Relaxed structures: Im-3m Na(110) on P4/mmm FePt(101)

4 cells of Na(110) on 4 of FePt(101), with [1-11] along [1-2-1]; the film is strained by +3.0% and −1.5% in the plane and −0.7% along its normal. The learned potential PET-MAD placed the film on the substrate, for up to three pairs of terminations. DFT then relaxed up to 6 Å on each side of the interface, with the rest of the substrate held and the rest of the film rigid, and the same atoms of each slab alone.

The interface (Fe24Na16Pt24), relaxed in r2SCAN+rVV10:
64
Lattice="5.4544 4.6038 0 -5.4544 4.6038 0 0 0 35.84" pbc="T T F"
Fe 0 1.13 6.692
Pt -1.364 3.432 6.692
Pt 1.364 3.432 6.692
Fe -2.727 5.734 6.692
Fe 0 5.734 6.692
Fe 2.727 5.734 6.692
Pt -1.364 8.036 6.692
Pt 1.364 8.036 6.692
Fe -2.727 2.746 8.889
Fe 0 2.746 8.889
Fe 2.727 2.746 8.889
Pt -4.091 5.048 8.889
Pt -1.364 5.048 8.889
Pt 1.364 5.048 8.889
Pt 4.091 5.048 8.889
Fe 0 7.349 8.889
Pt -1.364 2.059 11.087
Pt 1.364 2.059 11.087
Fe -2.727 4.361 11.087
Fe 0 4.361 11.087
Fe 2.727 4.361 11.087
Pt -1.364 6.663 11.087
Pt 1.364 6.663 11.087
Fe 0 8.965 11.087
Fe -0.01 1.362 13.299
Pt -4.09 3.649 13.28
Pt -1.365 3.651 13.275
Pt 1.365 3.656 13.277
Pt 4.091 3.652 13.284
Fe -2.731 5.966 13.284
Fe 0.007 5.968 13.297
Fe 2.734 5.965 13.296
Fe -2.73 2.885 15.507
Fe 0.001 2.877 15.467
Fe 2.728 2.881 15.483
Pt -4.095 5.206 15.467
Pt -1.366 5.212 15.454
Pt 1.373 5.205 15.482
Pt 4.087 5.194 15.496
Fe 0.004 7.485 15.499
Fe -2.743 4.439 17.537
Fe -0.008 4.537 17.545
Fe 2.732 4.486 17.639
Fe 0.019 9.122 17.611
Pt -1.339 2.269 17.687
Pt 1.364 2.268 17.678
Pt -1.377 6.85 17.688
Pt 1.361 6.838 17.738
Na 0.364 3.574 20.208
Na -2.997 5.613 20.158
Na 3 6.207 20.229
Na -0.212 7.554 20.238
Na 0.045 1.134 23.188
Na 2.764 3.463 23.193
Na -1.325 4.612 23.264
Na 1.41 6.9 23.358
Na -1.999 1.743 26.147
Na 0.729 4.045 26.147
Na -3.362 5.196 26.147
Na -0.635 7.497 26.147
Na 0.047 1.171 29.081
Na 2.774 3.473 29.081
Na -1.317 4.624 29.081
Na 1.411 6.926 29.081

The strained slab of Im-3m Na(110) alone (Na16), relaxed in r2SCAN+rVV10:
16
Lattice="5.4544 4.6038 0 -5.4544 4.6038 0 0 0 22.4" pbc="T T F"
Na -1.992 1.808 6.935
Na 0.736 4.108 6.925
Na -3.354 5.265 6.927
Na -0.627 7.565 6.936
Na 0.052 1.226 9.699
Na 2.772 3.534 9.698
Na -1.312 4.684 9.695
Na 1.415 6.985 9.701
Na -1.996 1.806 12.642
Na 0.732 4.108 12.642
Na -3.359 5.259 12.642
Na -0.632 7.561 12.642
Na 0.05 1.234 15.576
Na 2.777 3.536 15.576
Na -1.313 4.687 15.576
Na 1.414 6.989 15.576
